Relaxed structures: P63/mmc Os(0001) on Fm-3m CoSi2(111)

13 cells of Os(0001) on 7 of CoSi2(111), with [2-750] along [2-31]; the film is strained by +0.9% and +0.9% in the plane and −0.3% along its normal. The learned potential PET-MAD placed the film on the substrate, for up to three pairs of terminations. DFT then relaxed up to 6 Å on each side of the interface, with the rest of the substrate held and the rest of the film rigid, and the same atoms of each slab alone.

The interface (Co28Os78Si56), relaxed in r2SCAN+rVV10:
162
Lattice="-1.8766 9.7513 0 -7.5065 -6.5009 0 0 0 38.4" pbc="T T F"
Si -7.512 -4.333 7.653
Si -5.635 -1.082 7.653
Si -1.882 -1.083 7.653
Si -7.512 2.168 7.653
Si -3.759 2.168 7.653
Si -5.635 5.418 7.653
Si -1.882 5.418 7.653
Co -5.634 -3.252 8.27
Co -7.511 -0.002 8.27
Co -3.757 -0.002 8.27
Co -0.004 -0.002 8.27
Co -5.634 3.248 8.27
Co -1.881 3.248 8.27
Co -3.757 6.499 8.27
Si -7.51 -2.167 9.047
Si -3.757 -2.167 9.047
Si -5.634 1.083 9.047
Si -1.881 1.083 9.047
Si -7.51 4.333 9.047
Si -3.757 4.333 9.047
Si -1.881 7.584 9.047
Si -5.633 -3.249 10.571
Si -7.509 0.002 10.571
Si -3.756 0.001 10.571
Si -0.003 0.001 10.571
Si -5.633 3.252 10.571
Si -1.879 3.252 10.571
Si -3.756 6.502 10.571
Co -7.513 -2.167 11.344
Co -3.76 -2.167 11.344
Co -5.637 1.084 11.344
Co -1.883 1.084 11.344
Co -7.513 4.334 11.344
Co -3.76 4.334 11.344
Co -1.883 7.585 11.344
Si -7.51 -4.333 12.111
Si -5.633 -1.083 12.111
Si -1.88 -1.083 12.111
Si -7.51 2.168 12.111
Si -3.757 2.168 12.111
Si -5.633 5.418 12.111
Si -1.88 5.418 12.111
Si -7.524 -2.194 13.634
Si -3.754 -2.17 13.626
Si -5.624 1.127 13.637
Si -1.891 1.11 13.63
Si -7.551 4.317 13.637
Si -3.722 4.333 13.633
Si -1.84 7.554 13.642
Co -5.668 -1.05 14.368
Co -1.823 -1.064 14.372
Co -7.505 2.166 14.448
Co -5.64 5.362 14.37
Co -7.548 -4.349 14.464
Co -3.74 2.208 14.462
Co -1.844 5.389 14.469
Si -5.632 -3.24 15.059
Si -3.745 0.001 15.058
Si -3.764 6.498 15.057
Si -7.522 0.022 15.254
Si -5.637 3.227 15.253
Si -9.354 3.257 15.256
Si -1.875 3.252 15.29
Si -1.827 -1.108 16.59
Si -5.629 -1.034 16.587
Si -5.67 5.39 16.589
Si -7.529 -4.327 16.739
Si -7.504 2.166 16.701
Si -3.732 2.183 16.736
Si -1.871 5.396 16.744
Co -5.606 -3.183 17.292
Co -3.706 -0.055 17.288
Co -3.826 6.491 17.291
Co -7.58 0.099 17.732
Co -5.675 3.139 17.729
Co -9.26 3.263 17.735
Co -1.875 3.25 17.892
Si -3.753 -2.167 18.136
Si -7.303 -2.082 18.12
Si -1.906 0.867 18.117
Si -3.921 4.47 18.12
Si -5.49 0.888 18.17
Si -7.406 4.548 18.167
Si -2.114 7.56 18.173
Os -5.247 -2.854 20.028
Os -3.599 -0.53 20.026
Os -4.279 6.628 20.026
Os -6.4 -0.351 20.126
Os -7.504 2.174 20.057
Os -5.868 4.378 20.123
Os -2.729 8.976 20.125
Os -6.835 -5.128 20.172
Os -4.769 1.994 20.169
Os -1.517 6.386 20.175
Os -8.002 -2.63 20.254
Os -2.017 1.748 20.252
Os -3.099 4.128 20.254
Os -3.752 -2.171 22.144
Os -5.336 -4.414 22.2
Os -6.468 -1.929 22.24
Os -2.187 0.064 22.239
Os -4.9 0.326 22.197
Os -7.641 0.596 22.216
Os -6.079 2.83 22.216
Os -8.793 3.067 22.216
Os -4.476 5.108 22.238
Os -2.893 7.331 22.198
Os -0.561 2.315 22.32
Os -3.336 2.575 22.317
Os -1.723 4.848 22.32
Os -5.176 -2.831 24.345
Os -3.619 -0.592 24.346
Os -4.334 6.691 24.343
Os -6.763 -5.09 24.375
Os -7.918 -2.577 24.384
Os -6.347 -0.326 24.36
Os -2.025 1.655 24.385
Os -4.781 1.914 24.376
Os -7.503 2.173 24.366
Os -3.187 4.187 24.384
Os -5.918 4.425 24.359
Os -1.587 6.447 24.376
Os -2.741 8.921 24.358
Os -5.342 -4.425 26.545
Os -3.754 -2.175 26.545
Os -6.497 -1.924 26.545
Os -2.166 0.076 26.545
Os -4.909 0.326 26.545
Os -7.651 0.576 26.545
Os -0.578 2.326 26.545
Os -3.321 2.576 26.545
Os -6.064 2.826 26.545
Os -8.806 3.076 26.545
Os -1.733 4.826 26.545
Os -4.476 5.076 26.545
Os -2.888 7.327 26.545
Os -6.783 -5.091 28.716
Os -5.195 -2.841 28.716
Os -7.938 -2.591 28.716
Os -3.607 -0.591 28.716
Os -6.35 -0.341 28.716
Os -2.019 1.66 28.716
Os -4.762 1.91 28.716
Os -7.505 2.16 28.716
Os -3.174 4.16 28.716
Os -5.917 4.41 28.716
Os -1.586 6.41 28.716
Os -4.329 6.66 28.716
Os -2.741 8.911 28.716
Os -5.339 -4.423 30.792
Os -3.751 -2.173 30.792
Os -6.494 -1.923 30.792
Os -2.163 0.078 30.792
Os -4.906 0.328 30.792
Os -7.649 0.578 30.792
Os -0.576 2.328 30.792
Os -3.318 2.578 30.792
Os -6.061 2.828 30.792
Os -8.804 3.078 30.792
Os -1.73 4.828 30.792
Os -4.473 5.078 30.792
Os -2.885 7.328 30.792

The strained slab of P63/mmc Os(0001) alone (Os78), relaxed in r2SCAN+rVV10:
78
Lattice="-1.8766 9.7513 0 -7.5065 -6.5009 0 0 0 24" pbc="T T F"
Os -6.781 -5.087 6.694
Os -5.193 -2.837 6.694
Os -7.936 -2.587 6.694
Os -3.605 -0.586 6.694
Os -6.348 -0.336 6.694
Os -2.018 1.664 6.694
Os -4.76 1.914 6.694
Os -7.503 2.164 6.694
Os -3.172 4.164 6.694
Os -5.915 4.414 6.694
Os -1.584 6.415 6.694
Os -4.327 6.665 6.694
Os -2.739 8.915 6.694
Os -5.34 -4.42 8.753
Os -3.752 -2.17 8.753
Os -6.495 -1.92 8.753
Os -2.164 0.081 8.753
Os -4.907 0.331 8.753
Os -7.65 0.581 8.753
Os -0.577 2.331 8.753
Os -3.319 2.581 8.753
Os -6.062 2.831 8.753
Os -8.805 3.081 8.753
Os -1.731 4.831 8.753
Os -4.474 5.081 8.753
Os -2.886 7.332 8.753
Os -6.785 -5.077 10.892
Os -5.197 -2.827 10.892
Os -7.939 -2.577 10.892
Os -3.609 -0.577 10.892
Os -6.352 -0.327 10.892
Os -2.021 1.674 10.892
Os -4.764 1.924 10.892
Os -7.506 2.174 10.892
Os -3.176 4.174 10.892
Os -5.918 4.424 10.892
Os -1.588 6.424 10.892
Os -4.33 6.675 10.892
Os -2.743 8.925 10.892
Os -5.342 -4.421 13.072
Os -3.754 -2.17 13.072
Os -6.497 -1.92 13.072
Os -2.166 0.08 13.072
Os -4.909 0.33 13.072
Os -7.652 0.58 13.072
Os -0.578 2.33 13.072
Os -3.321 2.58 13.072
Os -6.064 2.83 13.072
Os -8.806 3.08 13.072
Os -1.733 4.831 13.072
Os -4.476 5.081 13.072
Os -2.888 7.331 13.072
Os -6.783 -5.087 15.244
Os -5.195 -2.837 15.244
Os -7.938 -2.587 15.244
Os -3.607 -0.586 15.244
Os -6.35 -0.336 15.244
Os -2.019 1.664 15.244
Os -4.762 1.914 15.244
Os -7.505 2.164 15.244
Os -3.174 4.164 15.244
Os -5.917 4.414 15.244
Os -1.586 6.415 15.244
Os -4.329 6.665 15.244
Os -2.741 8.915 15.244
Os -5.339 -4.419 17.32
Os -3.752 -2.169 17.32
Os -6.494 -1.919 17.32
Os -2.164 0.082 17.32
Os -4.906 0.332 17.32
Os -7.649 0.582 17.32
Os -0.576 2.332 17.32
Os -3.318 2.582 17.32
Os -6.061 2.832 17.32
Os -8.804 3.082 17.32
Os -1.73 4.832 17.32
Os -4.473 5.082 17.32
Os -2.885 7.333 17.32
